Relaxed structures: Fr2AsOF5

One point defect at a time was put into Fr2AsOF5: F vacancy (site 1 of 2); As vacancy; Fr vacancy. The perfect cell has 36 atoms. Its lattice was held, and the atoms relaxed.

Fr2AsOF5 (I4mm), relaxed in r2SCAN:
{"group": "I4mm", "cell": {"a": 6.38, "c": 9.631}, "sites": [["As", "2a", 0, 0, 0.2358], ["F", "2a", 0, 0, 0.4247], ["F", "8c", 0.1989, 0.1989, 0.258], ["Fr", "4b", 0, 0.5, 0.5], ["O", "2a", 0, 0, 0.0636]]}

A neutral F vacancy (site 1 of 2) in Fr2AsOF5 (I4mm), 36-atom cell, spin-polarized, relaxed in r2SCAN:
{"group": "I4mm", "cell": {"a": 9.023, "c": 19.262}, "sites": [["As", "2a", 0, 0, 0.3827], ["As", "2a", 0, 0, 0.8829], ["As", "4b", 0, 0.5, 0.1327], ["F", "2a", 0, 0, 0.2879], ["F", "4b", 0, 0.5, 0.0384], ["F", "8d", 0, 0.1987, 0.3714], ["F", "8d", 0, 0.2091, 0.8675], ["F", "8d", 0, 0.3009, 0.6218], ["F", "8d", 0, 0.301, 0.1217], ["Fr", "8c", 0.2477, 0.2477, 0.2513], ["Fr", "8c", 0.2496, 0.2496, 0.9991], ["O", "2a", 0, 0, 0.4687], ["O", "2a", 0, 0, 0.9684], ["O", "4b", 0, 0.5, 0.2187]]}

A neutral As vacancy in Fr2AsOF5 (I4mm), 36-atom cell, spin-polarized, relaxed in r2SCAN:
{"group": "I4mm", "cell": {"a": 9.023, "c": 19.262}, "sites": [["As", "2a", 0, 0, 0.381], ["As", "4b", 0, 0.5, 0.1314], ["F", "2a", 0, 0, 0.2886], ["F", "2a", 0, 0, 0.7366], ["F", "4b", 0, 0.5, 0.0374], ["F", "8d", 0, 0.1961, 0.8903], ["F", "8d", 0, 0.1992, 0.3723], ["F", "8d", 0, 0.3029, 0.1218], ["F", "8d", 0, 0.3034, 0.6236], ["Fr", "8c", 0.2294, 0.2294, 0.761], ["Fr", "8c", 0.2486, 0.2486, 0.4975], ["O", "2a", 0, 0, 0.4678], ["O", "2a", 0, 0, 0.8899], ["O", "4b", 0, 0.5, 0.2193]]}

A neutral As vacancy in Fr2AsOF5 (I4mm), 36-atom cell, spin-polarized, relaxed in PBEsol:
{"group": "I4mm", "cell": {"a": 8.975, "c": 19.206}, "sites": [["As", "2a", 0, 0, 0.3803], ["As", "4b", 0, 0.5, 0.1314], ["F", "2a", 0, 0, 0.287], ["F", "2a", 0, 0, 0.7439], ["F", "4b", 0, 0.5, 0.0363], ["F", "8d", 0, 0.1951, 0.8922], ["F", "8d", 0, 0.2018, 0.3716], ["F", "8d", 0, 0.3001, 0.1217], ["F", "8d", 0, 0.3003, 0.622], ["Fr", "8c", 0.2292, 0.2292, 0.7598], ["Fr", "8c", 0.2462, 0.2462, 0.4981], ["O", "2a", 0, 0, 0.4679], ["O", "2a", 0, 0, 0.8909], ["O", "4b", 0, 0.5, 0.2197]]}

A neutral Fr vacancy in Fr2AsOF5 (I4mm), 36-atom cell, spin-polarized, relaxed in r2SCAN:
{"group": "Fmm2", "cell": {"a": 12.761, "b": 12.761, "c": 19.262}, "sites": [["As", "8c", 0, 0.241, 0.8832], ["As", "8d", 0.2373, 0, 0.6277], ["F", "8c", 0, 0.2381, 0.7903], ["F", "8d", 0.2455, 0, 0.5341], ["F", "16e", 0.0993, 0.1411, 0.8754], ["F", "16e", 0.1001, 0.1617, 0.3738], ["F", "16e", 0.139, 0.0984, 0.6151], ["F", "16e", 0.1647, 0.0987, 0.1231], ["Fr", "4a", 0, 0, 0.0104], ["Fr", "4a", 0, 0, 0.4862], ["Fr", "4a", 0, 0, 0.7488], ["Fr", "8b", 0.25, 0.25, 0.252], ["Fr", "8b", 0.25, 0.25, 0.4984], ["O", "8c", 0, 0.2429, 0.9704], ["O", "8d", 0.2271, 0, 0.7153]]}

A neutral Fr vacancy in Fr2AsOF5 (I4mm), 36-atom cell, spin-polarized, relaxed in PBEsol:
{"group": "Fmm2", "cell": {"a": 12.693, "b": 12.693, "c": 19.206}, "sites": [["As", "8c", 0, 0.2406, 0.8835], ["As", "8d", 0.2362, 0, 0.6276], ["F", "8c", 0, 0.238, 0.7898], ["F", "8d", 0.2457, 0, 0.5329], ["F", "16e", 0.1004, 0.1394, 0.8758], ["F", "16e", 0.1012, 0.1609, 0.3744], ["F", "16e", 0.137, 0.0998, 0.614], ["F", "16e", 0.1644, 0.1001, 0.1231], ["Fr", "4a", 0, 0, 0.0107], ["Fr", "4a", 0, 0, 0.4863], ["Fr", "4a", 0, 0, 0.7485], ["Fr", "8b", 0.25, 0.25, 0.2517], ["Fr", "8b", 0.25, 0.25, 0.4989], ["O", "8c", 0, 0.2422, 0.9717], ["O", "8d", 0.2248, 0, 0.7157]]}
